Relaxed structures from a DFT study of the gas-phase oxidative addition RhCl(CO) + SiH2Cl2 → Rh(SiH2Cl)Cl2(CO)

They can include metastable forms and fragments. Learned potentials proposed many of the starting structures.

A free molecule (1 C, 3 Cl, 2 H, 1 O, 1 Rh and 1 Si atoms, singlet), relaxed in ωB97X-D3(BJ):
9
pbc="F F F"
Rh 0.039 0.037 1.167
C -0.282 -1.675 0.712
O -0.485 -2.75 0.411
Cl 2.292 -0.207 1.244
Cl -2.153 0.593 1.345
Si 0.096 0.686 -0.991
H 1.217 0.132 -1.771
H -1.189 0.572 -1.702
Cl 0.465 2.613 -0.414

The reactants' complex (1 C, 3 Cl, 2 H, 1 O, 1 Rh and 1 Si atoms, triplet), relaxed in ωB97X-D3(BJ):
9
pbc="F F F"
Rh -0.775 -1.058 0.857
C -2.554 -0.337 1.012
O -3.605 0.091 1.103
Cl 1.212 -2.255 0.908
Cl -0.25 -0.277 -1.738
Si 1.311 0.719 -0.834
H 1.539 1.949 -1.615
H 2.487 -0.143 -0.715
Cl 0.635 1.311 1.021
